Relaxed structures from a DFT study of the reaction O-H* + ZrCp(NMe2)3 → O-Zr(C5H5)(NMe2)2* + HNMe2 (first ligand exchange) on hydroxylated monoclinic ZrO2(001), with 7.5 bridging OH per nm²

They can include metastable forms and reference structures, such as a clean host or a free molecule. Learned potentials proposed many of the starting structures, and made any amorphous part.

A slab (C9H32N2O72Zr33), relaxed in r2SCAN+rVV10 with the first 36 atoms held:
148
Lattice="10.2553 0 0 0 10.4642 0 0 0 30" pbc="T T F"
H 3.344 1.965 6.001
H 8.471 1.965 6.001
H 3.344 7.197 6
H 8.47 7.197 6.002
O 3.894 1.322 6.456
O 9.021 1.323 6.457
O 3.893 6.554 6.456
O 9.021 6.554 6.457
H 0.603 0.282 6.557
H 5.73 0.278 6.562
H 0.602 5.511 6.561
H 5.73 5.51 6.561
O 4.349 3.903 6.783
O 9.478 3.904 6.783
O 4.349 9.136 6.783
O 9.477 9.136 6.783
O 1.222 0.825 7.076
O 6.349 0.824 7.077
O 1.222 6.057 7.077
O 6.349 6.056 7.077
Zr 3.026 5.014 7.702
Zr 8.153 5.014 7.702
Zr 3.026 10.246 7.702
Zr 8.154 10.246 7.702
Zr 5.121 2.435 7.93
Zr 10.249 2.435 7.93
Zr 5.122 7.667 7.93
Zr 10.249 7.667 7.93
O 1.74 3.493 8.247
O 6.868 3.492 8.246
O 1.74 8.725 8.247
O 6.868 8.724 8.246
O 3.649 1.244 9.036
O 8.777 1.244 9.037
O 3.649 6.476 9.036
O 8.777 6.476 9.037
O 4.07 3.925 9.335
O 9.197 3.925 9.335
O 4.065 9.157 9.346
O 9.2 9.156 9.336
O 0.865 1.64 9.845
O 5.984 1.639 9.849
O 0.857 6.877 9.844
O 5.989 6.871 9.843
Zr 2.5 2.802 10.241
Zr 7.624 2.798 10.234
Zr 2.49 8.038 10.247
Zr 7.626 8.032 10.237
Zr 4.753 0.222 10.68
Zr 9.901 0.218 10.677
Zr 4.759 5.457 10.672
Zr 9.882 5.457 10.671
O 1.319 4.295 10.975
O 6.438 4.286 10.985
O 1.323 9.518 11.009
O 6.437 9.514 10.986
O 3.182 1.334 11.648
O 8.323 1.335 11.619
O 3.183 6.57 11.63
O 8.31 6.569 11.628
O 3.662 3.866 11.913
O 8.78 3.882 11.909
O 3.658 9.113 11.949
O 8.79 9.108 11.914
O 0.412 0.926 12.566
O 5.524 0.917 12.569
O 0.405 6.168 12.554
O 5.515 6.153 12.571
Zr 2.105 5.014 12.848
Zr 7.206 4.986 12.869
Zr 2.114 10.237 12.919
Zr 7.213 10.212 12.865
Zr 4.343 2.406 13.323
Zr 9.461 2.414 13.285
Zr 4.339 7.657 13.338
Zr 9.476 7.655 13.308
O 0.872 3.574 13.644
O 6.006 3.527 13.672
O 0.891 8.787 13.687
O 6.003 8.77 13.68
O 7.882 1.283 14.192
O 2.751 6.535 14.234
O 7.884 6.519 14.214
O 2.771 1.317 14.283
O 3.219 4.001 14.471
O 8.338 3.973 14.496
O 8.333 9.193 14.482
O 3.239 9.254 14.573
O 10.208 1.768 15.255
O 5.057 6.975 15.335
O 10.184 7.015 15.32
O 5.081 1.749 15.369
Zr 1.686 2.839 15.518
Zr 6.858 2.781 15.6
Zr 1.718 8.017 15.603
Zr 6.832 7.998 15.595
Zr 8.951 0.21 15.806
Zr 8.905 5.467 15.845
Zr 3.777 5.417 15.879
Zr 3.823 0.258 16.039
O 5.64 4.423 16.359
O 0.471 4.465 16.377
O 5.618 9.59 16.412
O 0.499 9.677 16.405
O 7.734 1.386 16.748
O 2.295 1.346 16.834
H 1.117 5.088 16.773
O 2.413 6.518 16.788
O 7.595 6.579 16.797
H 1.109 10.301 16.843
H 6.227 4.974 16.906
O 2.906 3.809 17.026
H 6.199 10.042 17.043
O 8.046 3.94 17.099
O 2.884 9.087 17.112
O 8.054 9.161 17.071
H 8.584 8.509 17.537
H 8.57 3.278 17.558
H 3.418 8.432 17.57
H 10.045 1.966 18.008
H 5.97 2.283 18.316
H 4.059 5.65 18.423
H 6.51 0.616 18.547
N 4.387 0.882 18.544
Zr 2.912 2.542 18.605
C 5.748 1.35 18.833
C 0.373 2.066 18.913
H 5.693 5.281 19.06
H 4.883 9.358 19.109
H 0.339 4.263 19.282
C 4.613 5.239 19.272
H 3.175 9.785 19.324
H 1 10.437 19.309
C 4.19 10.165 19.393
C 1.018 1.015 19.595
C 0.668 3.277 19.579
N 4.154 3.91 19.59
H 5.884 1.528 19.906
H 4.424 5.933 20.107
H 4.406 10.404 20.444
C 1.701 1.573 20.701
C 1.48 2.967 20.695
C 4.616 3.551 20.916
H 5.714 3.571 20.983
H 4.298 2.541 21.193
H 2.285 1.024 21.425
H 1.874 3.678 21.403
H 4.231 4.243 21.684

A slab (C9H32N2O72Zr33), relaxed in r2SCAN+rVV10 with the first 36 atoms held:
148
Lattice="10.2553 0 0 0 10.4642 0 0 0 30" pbc="T T F"
H 3.344 1.965 6.001
H 8.471 1.965 6.001
H 3.344 7.197 6
H 8.47 7.197 6.002
O 3.894 1.322 6.456
O 9.021 1.323 6.457
O 3.894 6.554 6.456
O 9.021 6.554 6.456
H 0.603 0.282 6.557
H 5.73 0.278 6.562
H 0.602 5.511 6.561
H 5.73 5.51 6.561
O 4.349 3.903 6.783
O 9.478 3.904 6.783
O 4.349 9.136 6.783
O 9.477 9.136 6.783
O 1.222 0.825 7.076
O 6.349 0.824 7.078
O 1.222 6.057 7.077
O 6.349 6.056 7.077
Zr 3.026 5.014 7.702
Zr 8.153 5.014 7.702
Zr 3.026 10.246 7.702
Zr 8.154 10.246 7.702
Zr 5.121 2.435 7.93
Zr 10.249 2.435 7.93
Zr 5.122 7.667 7.93
Zr 10.249 7.667 7.93
O 1.74 3.493 8.247
O 6.868 3.492 8.246
O 1.74 8.725 8.247
O 6.868 8.724 8.246
O 3.649 1.244 9.036
O 8.777 1.244 9.037
O 3.649 6.476 9.036
O 8.777 6.476 9.036
O 4.069 3.927 9.346
O 9.198 3.923 9.345
O 4.069 9.157 9.33
O 9.198 9.156 9.331
O 0.862 1.636 9.834
O 0.865 6.862 9.841
O 5.983 1.65 9.852
O 5.981 6.88 9.861
Zr 2.493 2.8 10.241
Zr 7.617 2.812 10.248
Zr 2.499 8.027 10.231
Zr 7.629 8.031 10.235
Zr 4.754 0.223 10.668
Zr 9.878 0.228 10.667
Zr 4.771 5.448 10.69
Zr 9.898 5.449 10.681
O 1.317 4.272 11.016
O 6.457 4.303 10.997
O 1.303 9.51 10.98
O 6.437 9.517 10.981
O 3.185 1.337 11.614
O 8.304 1.339 11.629
O 3.188 6.564 11.64
O 8.321 6.562 11.627
O 3.667 3.878 11.938
O 8.792 3.884 11.942
O 3.652 9.1 11.893
O 8.776 9.106 11.902
O 0.404 0.948 12.538
O 5.504 0.9 12.576
O 5.513 6.124 12.615
O 0.417 6.159 12.565
Zr 2.087 10.235 12.841
Zr 2.111 4.998 12.903
Zr 7.246 4.999 12.928
Zr 7.204 10.214 12.863
Zr 4.366 2.44 13.319
Zr 9.454 2.419 13.309
Zr 9.439 7.626 13.291
Zr 4.326 7.655 13.297
O 6.088 3.477 13.643
O 0.879 3.557 13.704
O 0.849 8.794 13.676
O 5.989 8.761 13.673
O 2.786 1.296 14.188
O 7.887 1.284 14.213
O 7.875 6.549 14.214
O 2.76 6.551 14.257
O 3.194 9.222 14.438
O 3.24 4.011 14.539
O 8.32 9.201 14.467
O 8.406 4 14.586
O 10.209 1.67 15.256
O 5.08 1.776 15.348
O 10.167 6.99 15.285
O 4.993 7.063 15.398
Zr 1.671 8.011 15.52
Zr 1.66 2.747 15.553
Zr 6.893 2.766 15.597
Zr 6.848 7.959 15.583
Zr 3.816 0.204 15.8
Zr 8.931 0.162 15.828
Zr 3.85 5.482 15.958
Zr 9.067 5.437 16.089
O 5.685 4.447 16.229
O 0.534 9.663 16.394
O 5.649 9.653 16.409
O 0.519 4.179 16.598
H 6.307 5.109 16.627
O 2.431 1.217 16.745
O 7.45 6.413 16.727
H 1.177 10.321 16.746
O 7.614 1.25 16.783
O 2.156 6.382 16.755
H 6.272 10.27 16.841
O 2.955 3.716 17.031
O 3.004 9.009 16.972
O 8.125 9.002 17.032
O 8.044 3.805 17.165
H 3.741 8.445 17.227
H 8.728 8.339 17.387
H 3.514 3.061 17.456
H 8.608 3.106 17.509
Zr 1.605 4.978 18.247
H 1.102 7.905 18.198
N 3.917 5.636 18.401
N 9.969 6.265 18.353
H 5.018 3.819 18.576
H 0.949 1.835 18.76
H 5.959 5.274 18.822
C 0.297 7.533 18.825
H 4.926 7.483 18.79
H 3.151 7.573 18.804
H 9.807 8.337 18.902
C 4.975 4.822 19.001
H 8.272 5.146 18.982
C 4.002 6.941 19.055
H 8.08 6.885 19.074
C 8.795 6.067 19.221
C 1.137 2.686 19.398
H 3.347 2.606 19.62
H 9.378 3.547 19.746
C 2.414 3.103 19.835
C 0.187 3.59 19.905
H 0.696 7.43 19.852
H 4.858 4.728 20.089
H 4.018 6.836 20.151
H 9.063 6.063 20.285
C 2.253 4.263 20.622
C 0.879 4.571 20.659
H 3.038 4.82 21.109
H 0.438 5.396 21.196

A slab (C9H32N2O72Zr33), relaxed in r2SCAN+rVV10 with the first 36 atoms held:
148
Lattice="10.2553 0 0 0 10.4642 0 0 0 30" pbc="T T F"
H 3.344 1.965 6.001
H 8.471 1.965 6.001
H 3.344 7.197 6
H 8.47 7.197 6.002
O 3.894 1.322 6.456
O 9.021 1.323 6.457
O 3.893 6.554 6.456
O 9.021 6.554 6.457
H 0.603 0.282 6.557
H 5.73 0.278 6.562
H 0.602 5.511 6.561
H 5.73 5.51 6.561
O 4.349 3.903 6.783
O 9.478 3.904 6.783
O 4.349 9.136 6.783
O 9.477 9.136 6.783
O 1.222 0.825 7.076
O 6.349 0.824 7.077
O 1.222 6.057 7.077
O 6.349 6.056 7.077
Zr 3.026 5.014 7.702
Zr 8.153 5.014 7.702
Zr 3.026 10.246 7.702
Zr 8.154 10.246 7.702
Zr 5.121 2.435 7.93
Zr 10.249 2.435 7.93
Zr 5.122 7.667 7.93
Zr 10.249 7.667 7.93
O 1.74 3.493 8.247
O 6.868 3.492 8.246
O 1.74 8.725 8.247
O 6.868 8.724 8.246
O 3.649 1.244 9.036
O 8.777 1.244 9.037
O 3.649 6.476 9.036
O 8.777 6.476 9.037
O 4.072 3.927 9.334
O 9.195 3.923 9.338
O 4.074 9.157 9.334
O 9.195 9.159 9.338
O 5.988 1.639 9.847
O 5.986 6.875 9.846
O 0.851 1.652 9.856
O 0.855 6.881 9.855
Zr 2.5 2.798 10.234
Zr 7.622 2.803 10.244
Zr 2.501 8.032 10.24
Zr 7.623 8.035 10.239
Zr 4.763 0.218 10.679
Zr 9.883 0.224 10.675
Zr 9.887 5.449 10.675
Zr 4.757 5.457 10.674
O 1.32 4.287 10.979
O 6.443 4.292 10.99
O 1.33 9.545 10.96
O 6.441 9.511 11.006
O 3.186 1.332 11.629
O 8.308 1.338 11.639
O 3.188 6.565 11.623
O 8.308 6.567 11.634
O 3.66 3.872 11.908
O 8.785 3.874 11.922
O 3.674 9.105 11.911
O 8.786 9.106 11.915
O 0.374 0.895 12.594
O 5.53 0.921 12.573
O 0.38 6.116 12.572
O 5.531 6.163 12.574
Zr 2.096 4.996 12.858
Zr 7.224 5.004 12.874
Zr 2.081 10.207 12.861
Zr 7.24 10.235 12.885
Zr 4.317 2.408 13.3
Zr 9.476 2.426 13.327
Zr 9.461 7.64 13.304
Zr 4.383 7.679 13.324
O 0.925 8.679 13.577
O 0.881 3.545 13.671
O 6.001 3.538 13.66
O 6.045 8.804 13.72
O 2.719 1.3 14.212
O 2.794 6.529 14.205
O 7.881 6.531 14.247
O 7.893 1.295 14.265
O 3.206 3.988 14.485
O 8.33 3.998 14.496
O 3.211 9.214 14.466
O 8.417 9.214 14.511
O 5.024 1.772 15.305
O 10.186 6.989 15.323
O 10.152 1.853 15.363
O 5.072 7.048 15.363
Zr 6.808 2.794 15.542
Zr 1.726 7.968 15.542
Zr 1.684 2.821 15.616
Zr 6.889 8.061 15.665
Zr 3.726 0.226 15.832
Zr 3.813 5.463 15.833
Zr 8.98 0.198 15.906
Zr 8.914 5.442 15.879
O 0.621 9.728 16.102
O 5.645 4.475 16.34
H 6.176 0.005 16.429
O 0.523 4.492 16.419
O 5.531 9.72 16.417
H 6.284 5.117 16.719
H 1.157 10.327 16.659
O 7.335 1.2 16.784
O 2.411 1.329 16.791
H 1.155 5.118 16.829
O 2.45 6.528 16.77
O 7.552 6.514 16.811
O 8.069 3.765 16.986
O 2.924 9.094 17.049
O 2.976 3.901 17.067
O 7.961 9.243 17.051
H 3.504 8.434 17.438
H 3.524 3.24 17.498
H 7.849 3.427 17.876
H 5.214 2.143 17.971
H 9.558 2.614 18.441
N 9.608 0.495 18.487
H 0.923 1.903 18.493
H 10.243 8.947 18.583
H 1.301 10.132 18.64
Zr 7.509 0.146 18.652
H 6.596 7.541 18.811
C 10.152 1.807 18.863
C 5.517 2.545 18.947
H 5.423 3.64 18.889
C 0.277 9.926 18.966
N 6.857 2.116 19.28
C 6.712 8.327 19.542
H 4.733 9.366 19.553
H 4.77 2.197 19.686
C 5.748 9.292 19.923
H 10.192 1.927 19.955
H 0.284 9.889 20.064
H 8.819 8.046 20.155
C 7.9 8.602 20.242
H 7.386 3.765 20.492
C 7.241 2.675 20.561
H 8.184 2.249 20.91
C 6.341 10.146 20.882
C 7.678 9.733 21.067
H 5.855 0.509 21.373
H 6.487 2.51 21.35
H 8.398 10.185 21.734
